Relaxed point defects in Ba4Ga4SnSe12 (P-421c)

Each is one defect in a periodic cell, named by the atoms that it adds and removes. Nearby atoms may have rearranged, and its site needn't be the most stable one. Unless it was free, the lattice is the bulk crystal's, which may come from another functional.

Sn in place of one Ba atom (Ba15Ga16Se48Sn5, charge +1, atomic moments summing to 0.7 μB), relaxed in r2SCAN+rVV10:
84
Lattice="0 0 12.9737 13.6634 0 0 0 13.6634 0" pbc="T T T"
Sn 0.088 0.029 0.068
Se 4.826 0.165 0.306
Ba 7.077 2.6 0.288
Ba 6.533 11.031 0.338
Se 8.823 13.494 0.317
Ga 3.316 1.99 0.414
Ga 10.36 11.702 0.36
Se 4.243 4.025 1.356
Se 9.523 9.654 1.385
Se 8.264 5.551 1.536
Se 5.385 8.03 1.559
Se 1.387 1.408 1.749
Se 12.249 12.43 1.69
Se 2.706 10.814 1.883
Se 11.241 2.875 2.032
Sn 13.62 4.798 2.773
Ga 10.096 4.817 2.901
Se 11.67 6.654 2.907
Ga 3.498 8.757 2.885
Se 1.88 6.953 2.964
Ba 13.387 9.547 2.961
Sn 6.823 6.785 3.246
Se 6.632 1.903 3.536
Ba 9.495 0.276 3.583
Ga 4.859 3.469 3.611
Ga 8.761 10.172 3.61
Se 7.001 11.728 3.563
Ba 4.11 13.414 3.552
Se 2.76 2.768 4.599
Se 10.832 10.932 4.637
Se 12.439 1.337 4.811
Se 1.239 12.16 4.85
Se 5.625 5.352 4.948
Se 8.064 8.244 4.908
Se 9.614 4.124 5.137
Se 4 9.412 5.133
Se 13.425 4.872 5.851
Ga 11.693 3.257 6.053
Ba 2.687 6.442 6.153
Ba 10.949 7.131 6.216
Se 0.191 8.68 6.209
Ga 1.953 10.25 6.156
Sn 13.629 13.589 6.528
Se 4.865 0.154 6.76
Ga 3.313 1.926 6.777
Ba 7.076 2.604 6.792
Ba 6.508 11.002 6.819
Se 8.771 13.45 6.811
Ga 10.309 11.668 6.87
Se 4.108 3.965 7.87
Se 9.472 9.614 7.873
Se 5.418 8.02 8.037
Se 8.323 5.515 8.088
Se 1.44 1.199 8.152
Se 12.212 12.343 8.22
Se 11.102 2.786 8.344
Se 2.719 10.791 8.371
Ba 0.401 4.118 9.369
Ga 10.233 4.793 9.396
Se 11.828 6.541 9.421
Se 1.961 6.97 9.443
Ga 3.528 8.731 9.38
Ba 13.421 9.454 9.448
Sn 6.85 6.789 9.725
Se 6.641 1.897 10.021
Ba 4.15 13.366 10.035
Ba 9.543 0.281 10.052
Ga 4.878 3.461 10.093
Ga 8.761 10.164 10.104
Se 7.036 11.755 10.057
Se 2.817 2.691 11.134
Se 10.852 10.904 11.114
Se 12.489 1.466 11.347
Se 1.247 12.213 11.323
Se 5.626 5.352 11.413
Se 8.023 8.264 11.422
Se 4.036 9.484 11.614
Se 9.707 4.101 11.656
Ba 10.958 7.205 12.589
Ga 1.976 10.296 12.616
Ga 11.765 3.328 12.689
Ba 2.729 6.5 12.674
Se 0.225 8.721 12.709
Se 13.466 4.986 12.832

Sn in place of one Ga atom (Ba16Ga15Se48Sn5, charge -1), loosely relaxed in r2SCAN+rVV10:
84
Lattice="0 0 12.9737 13.6634 0 0 0 13.6634 0" pbc="T T T"
Sn 0.017 13.635 0.005
Se 8.735 13.468 0.247
Se 4.902 0.195 0.283
Ga 3.35 1.97 0.329
Ba 7.149 2.667 0.316
Ba 6.529 10.986 0.321
Ga 10.313 11.716 0.312
Se 9.503 9.655 1.34
Se 4.201 4.008 1.353
Se 5.428 7.98 1.495
Se 1.439 1.316 1.638
Se 8.253 5.611 1.584
Se 12.174 12.419 1.664
Se 10.893 2.829 1.885
Se 2.724 10.797 1.93
Ga 10.144 4.919 2.899
Se 11.743 6.653 2.94
Ga 3.559 8.699 2.867
Ba 0.243 4.163 2.971
Se 1.931 6.987 2.951
Ba 13.409 9.511 2.957
Sn 6.808 6.845 3.29
Ba 9.47 0.24 3.503
Se 6.64 1.903 3.537
Se 7.003 11.721 3.521
Ba 4.101 13.378 3.534
Ga 4.898 3.49 3.598
Ga 8.771 10.163 3.581
Se 0.861 12.558 4.253
Se 2.824 2.691 4.585
Se 10.837 10.955 4.592
Se 12.258 1.586 4.779
Se 8.141 8.257 4.929
Se 5.586 5.364 4.959
Se 4.289 9.212 5.064
Se 9.591 4.306 5.157
Sn 2.225 10.787 6.125
Ga 11.624 3.439 6.154
Se 13.469 4.912 6.226
Ba 2.642 6.591 6.203
Ba 11.112 7.22 6.169
Se 0.295 8.917 6.193
Sn 13.604 0.048 6.281
Se 4.884 0.15 6.755
Ga 3.334 1.932 6.809
Ba 7.134 2.648 6.778
Ba 6.548 10.956 6.777
Ga 10.34 11.706 6.826
Se 8.754 13.449 6.753
Se 4.148 3.987 7.825
Se 9.53 9.651 7.853
Se 8.271 5.605 8.043
Se 1.399 1.191 8.054
Se 5.38 8.056 8.135
Se 12.274 12.442 8.071
Se 10.928 2.828 8.369
Se 2.732 10.749 8.865
Ba 0.261 4.11 9.425
Ga 10.159 4.893 9.381
Se 11.741 6.632 9.446
Ba 13.414 9.478 9.414
Se 1.927 6.931 9.486
Ga 3.537 8.651 9.594
Sn 6.859 6.813 9.759
Ba 9.485 0.263 10.001
Se 6.674 1.954 10.007
Se 7.005 11.701 10.018
Ba 4.198 13.423 10.028
Ga 4.893 3.497 10.059
Ga 8.792 10.17 10.083
Se 2.825 2.701 11.069
Se 10.861 10.986 11.059
Se 12.382 1.416 11.309
Se 1.312 12.184 11.321
Se 5.585 5.377 11.418
Se 8.099 8.27 11.426
Se 9.627 4.177 11.616
Se 4.073 9.264 11.862
Ga 11.662 3.315 12.629
Se 13.437 4.856 12.697
Ba 2.597 6.425 12.693
Ba 11.019 7.124 12.678
Se 0.196 8.761 12.698
Ga 2.009 10.266 12.661

Ga in place of one Sn atom (Ba32Ga33Se96Sn7, charge -1), relaxed in r2SCAN+rVV10:
168
Lattice="0 13.6634 -12.9737 13.6634 0 -12.9737 -13.6634 0 -12.9737" pbc="T T T"
Se 1.245 12.227 -34.112
Ga 1.956 10.325 -32.787
Se 0.183 8.778 -32.735
Se -4.892 13.477 -32.154
Ga -3.342 11.709 -32.077
Se -4.151 9.644 -31.073
Se -1.438 12.42 -30.749
Se 2.684 10.842 -30.547
Ba 0.262 4.141 -29.465
Se -1.941 6.639 -29.484
Se 1.932 7.017 -29.481
Ga 3.491 8.781 -29.534
Ba -0.295 9.481 -29.5
Se -6.649 11.734 -28.897
Se 7.037 11.752 -28.906
Ba -9.552 13.345 -28.853
Ba 4.183 13.369 -28.886
Ga -4.887 10.176 -28.843
Se -2.823 10.981 -27.833
Se 1.249 12.227 -27.628
Se -5.581 8.269 -27.512
Se 4.021 9.519 -27.303
Ga -1.908 3.264 -26.298
Ba 2.654 6.528 -26.257
Ga 1.956 10.322 -26.297
Se -0.19 4.897 -26.231
Ba -2.654 7.092 -26.249
Se 0.191 8.766 -26.241
Se -4.897 13.473 -25.654
Se 8.767 13.473 -25.664
Ba -7.135 11.009 -25.638
Ba 6.571 11.009 -25.645
Ga -3.341 11.707 -25.597
Ga 10.4 11.756 -25.597
Se 4.111 3.985 -24.594
Se -4.144 9.642 -24.592
Se 9.553 9.678 -24.594
Se 1.367 1.18 -24.351
Se -5.384 5.584 -24.379
Se -8.28 8.079 -24.379
Se 5.393 8.083 -24.384
Se 12.296 12.484 -24.351
Se -1.435 12.415 -24.268
Se -2.693 2.816 -24.053
Se -10.972 10.848 -24.052
Se 2.681 10.839 -24.061
Ga 3.487 8.775 -23.051
Ba 0.318 4.112 -23.041
Ga -3.479 4.873 -23.046
Se -1.912 6.627 -22.989
Se 1.929 7.013 -22.998
Ga -10.186 8.79 -23.047
Ba -0.294 9.479 -23.009
Sn -6.832 6.832 -22.71
Sn 6.832 6.832 -22.71
Ga 4.867 3.493 -22.363
Ga -4.882 10.172 -22.36
Ga 8.797 10.17 -22.363
Se -6.646 11.731 -22.414
Se 7.024 11.722 -22.411
Ba -9.523 13.401 -22.429
Ba 4.181 13.368 -22.394
Se 2.818 2.691 -21.327
Se -2.82 10.978 -21.347
Se 10.846 10.972 -21.327
Se -1.246 1.436 -21.138
Se 1.243 12.224 -21.147
Se -8.08 5.395 -21.03
Se 5.584 5.393 -21.033
Se -5.584 8.268 -21.03
Se 8.079 8.269 -21.033
Se -4.019 4.155 -20.81
Se -9.646 9.508 -20.81
Se 4.019 9.512 -20.821
Ga -1.956 3.339 -19.814
Se -0.183 4.885 -19.761
Ba -11.018 6.543 -19.762
Ba 2.65 6.538 -19.773
Ba -2.646 7.119 -19.763
Ba 11.014 7.125 -19.773
Ga 1.954 10.321 -19.818
Se 0.186 8.771 -19.741
Sn 0 0 -19.457
Se 4.892 0.186 -19.18
Ba -6.544 2.646 -19.159
Ba -7.12 11.017 -19.159
Se -4.885 13.48 -19.16
Ga 3.342 1.954 -19.104
Ba 7.125 2.65 -19.148
Ba 6.538 11.013 -19.147
Ga -3.339 11.707 -19.108
Se -9.508 4.018 -18.111
Se 4.151 4.019 -18.1
Se -4.155 9.644 -18.111
Se -5.395 5.583 -17.892
Se 8.27 5.584 -17.889
Se -8.269 8.08 -17.893
Se 5.392 8.08 -17.889
Se 1.439 1.243 -17.775
Se -1.436 12.418 -17.784
Se -2.684 2.82 -17.574
Se 10.973 2.817 -17.594
Se 2.689 10.846 -17.594
Ga -3.49 4.882 -16.561
Ga 10.17 4.866 -16.559
Ga 3.492 8.797 -16.558
Ba 0.295 4.181 -16.526
Se -1.932 6.646 -16.508
Se 1.941 7.024 -16.509
Ba -0.263 9.522 -16.492
Sn -6.832 6.832 -16.214
Sn 6.831 6.831 -16.213
Ba -4.183 0.293 -15.912
Ba 9.552 0.317 -15.879
Se -7.036 1.911 -15.932
Se 6.65 1.929 -15.924
Ga -8.79 3.478 -15.875
Ga 4.887 3.486 -15.87
Ga -4.873 10.184 -15.875
Se -10.848 2.693 -14.868
Se 2.824 2.681 -14.86
Se -2.816 10.969 -14.868
Se -1.249 1.436 -14.654
Se 12.483 1.368 -14.571
Se 1.178 12.297 -14.571
Se -8.078 5.384 -14.543
Se 5.581 5.393 -14.538
Se -5.585 8.278 -14.543
Se -4.021 4.144 -14.329
Se 9.678 4.112 -14.327
Se 3.983 9.554 -14.326
Ga -1.956 3.342 -13.324
Se -0.19 4.898 -13.267
Ba 2.654 6.572 -13.275
Ba -2.654 7.135 -13.283
Se 0.189 8.767 -13.257
Ga 1.905 10.402 -13.323
Sn 0 0 -12.974
Se -8.766 0.19 -12.69
Se 4.897 0.19 -12.68
Ba -6.571 2.654 -12.672
Ba 7.135 2.653 -12.664
Ga -10.4 1.907 -12.624
Ga 3.341 1.956 -12.623
Se 4.143 4.021 -11.618
Se -5.393 5.581 -11.411
Se 1.435 1.248 -11.294
Se -2.681 2.824 -11.088
Ga -3.487 4.887 -10.078
Ba -0.319 9.551 -10.067
Ba 0.294 4.183 -10.035
Se -1.929 6.65 -10.024
Se 1.911 7.036 -10.015
Ba 9.523 0.262 -9.455
Ba -4.181 0.294 -9.421
Se -7.024 1.941 -9.438
Se 6.645 1.931 -9.44
Ga 4.881 3.49 -9.387
Se 2.82 2.684 -8.373
Se -1.243 1.439 -8.173
Se -4.019 4.151 -7.848
Ga -1.954 3.342 -6.844
Se -0.186 4.892 -6.767
Sn 0 0 -6.492
Se 4.885 0.183 -6.186
Ga 3.339 1.956 -6.134
Se 1.436 1.245 -4.81
Ga 0 0.001 0
